Relaxed surfaces of Co2MnAl (Fm-3m)

Miller indices refer to the conventional cell with roughly a = 5.7 Å. A slab's termination, or an adsorbate's site, needn't be the most stable one. Unless it was free, the lattice is the bulk crystal's, which may come from another functional.

A (110) slab (5 Al, 10 Co and 5 Mn atoms, net moment 23.1 μB), relaxed in RPBE:
20
Lattice="4.0626 0 0 0 5.7453 0 0 0 22.4051" pbc="T T F"
Mn 0 0 7.148
Al 0 2.873 7.11
Co 2.031 1.467 7.179
Co 2.031 4.279 7.179
Mn 2.031 2.873 9.15
Al 2.031 0 9.174
Co 0 1.442 9.177
Co 0 4.303 9.177
Mn 0 0 11.203
Co 2.031 1.439 11.203
Al 0 2.873 11.203
Co 2.031 4.306 11.203
Al 2.031 0 13.232
Co 0 1.442 13.228
Co 0 4.303 13.228
Mn 2.031 2.873 13.255
Co 2.031 1.467 15.227
Co 2.031 4.279 15.227
Mn 0 0 15.257
Al 0 2.873 15.295

A (110) slab with F added as an adsorbate (10 Al, 20 Co, 1 F and 10 Mn atoms, net moment 46.6 μB), relaxed in RPBE with the first 24 atoms held:
41
Lattice="4.0626 5.7453 0 -4.0626 5.7453 0 0 0 22.4051" pbc="T T F"
Mn 0 0 5.898
Al 0 2.873 5.86
Co -2.031 4.279 5.929
Co 2.031 4.279 5.929
Mn 0 5.745 5.898
Co -2.031 7.212 5.929
Co 2.031 7.212 5.929
Al 0 8.618 5.86
Co 0 1.442 7.927
Mn -2.031 2.873 7.9
Mn 2.031 2.873 7.9
Co 0 4.303 7.927
Al -2.031 5.745 7.924
Al 2.031 5.745 7.924
Co 0 7.188 7.927
Co 0 10.048 7.927
Mn 0 0 9.953
Al 0 2.873 9.953
Co -2.031 4.306 9.953
Co 2.031 4.306 9.953
Mn 0 5.745 9.953
Co -2.031 7.184 9.953
Co 2.031 7.184 9.953
Al 0 8.618 9.953
Co -0.002 1.45 12.018
Mn -2.031 2.873 12.002
Mn 2.028 2.873 12.001
Co -0.001 4.299 11.967
Al -2.035 5.749 11.973
Al 2.032 5.749 11.975
Co -0.001 7.187 11.97
Co -0.001 10.069 11.987
Co -2.017 4.281 13.962
Co 2.012 4.273 13.964
Mn -0.002 5.727 13.972
Co -1.977 7.203 13.964
Co 1.976 7.202 13.97
Al 0.001 8.635 14.012
Mn -0.003 11.452 14.04
Al -0.003 2.89 14.098
F -0.059 1.567 15.469

A (110) slab with F added as an adsorbate (10 Al, 20 Co, 1 F and 10 Mn atoms, net moment 47.2 μB), relaxed in RPBE with the first 24 atoms held:
41
Lattice="4.0626 5.7453 0 -4.0626 5.7453 0 0 0 22.4051" pbc="T T F"
Mn 0 0 5.898
Al 0 2.873 5.86
Co -2.031 4.279 5.929
Co 2.031 4.279 5.929
Mn 0 5.745 5.898
Co -2.031 7.212 5.929
Co 2.031 7.212 5.929
Al 0 8.618 5.86
Co 0 1.442 7.927
Mn -2.031 2.873 7.9
Mn 2.031 2.873 7.9
Co 0 4.303 7.927
Al -2.031 5.745 7.924
Al 2.031 5.745 7.924
Co 0 7.188 7.927
Co 0 10.048 7.927
Mn 0 0 9.953
Al 0 2.873 9.953
Co -2.031 4.306 9.953
Co 2.031 4.306 9.953
Mn 0 5.745 9.953
Co -2.031 7.184 9.953
Co 2.031 7.184 9.953
Al 0 8.618 9.953
Co -0.005 1.436 11.967
Mn -2.034 2.891 12.006
Co 0.001 4.31 11.977
Al -2.032 5.745 11.988
Al 2.022 5.745 11.986
Co 0.001 7.18 11.977
Mn -2.034 8.6 12.006
Co -0.005 10.055 11.967
Al 0.009 2.856 13.998
Co -2.026 4.247 14.047
Co 2.032 4.248 13.978
Mn 4 5.745 14.001
Co -2.026 7.244 14.047
Co 2.032 7.242 13.978
Al 0.009 8.635 13.998
Mn 0.056 5.745 14.053
F -1.646 5.745 15.443

A (110) slab (10 Al, 20 Co and 10 Mn atoms, net moment 46.5 μB), relaxed in RPBE with the first 24 atoms held:
40
Lattice="4.0626 5.7453 0 -4.0626 5.7453 0 0 0 22.4051" pbc="T T F"
Mn 0 0 5.898
Al 0 2.873 5.86
Co -2.031 4.279 5.929
Co 2.031 4.279 5.929
Mn 0 5.745 5.898
Co -2.031 7.212 5.929
Co 2.031 7.212 5.929
Al 0 8.618 5.86
Co 0 1.442 7.927
Mn -2.031 2.873 7.9
Mn 2.031 2.873 7.9
Co 0 4.303 7.927
Al -2.031 5.745 7.924
Al 2.031 5.745 7.924
Co 0 7.188 7.927
Co 0 10.048 7.927
Mn 0 0 9.953
Al 0 2.873 9.953
Co -2.031 4.306 9.953
Co 2.031 4.306 9.953
Mn 0 5.745 9.953
Co -2.031 7.184 9.953
Co 2.031 7.184 9.953
Al 0 8.618 9.953
Co 0 1.442 11.978
Mn -2.031 2.872 12.005
Mn 2.031 2.872 12.005
Co 0 4.302 11.978
Al -2.032 5.745 11.983
Al 2.032 5.745 11.983
Co 0 7.187 11.978
Co 0 10.047 11.978
Al 0 2.872 14.045
Co -2.032 4.275 13.981
Co 2.032 4.275 13.981
Mn 0 5.745 14.007
Co -2.034 7.214 13.981
Co 2.034 7.214 13.981
Al 0 8.616 14.045
Mn 0 11.489 14.007
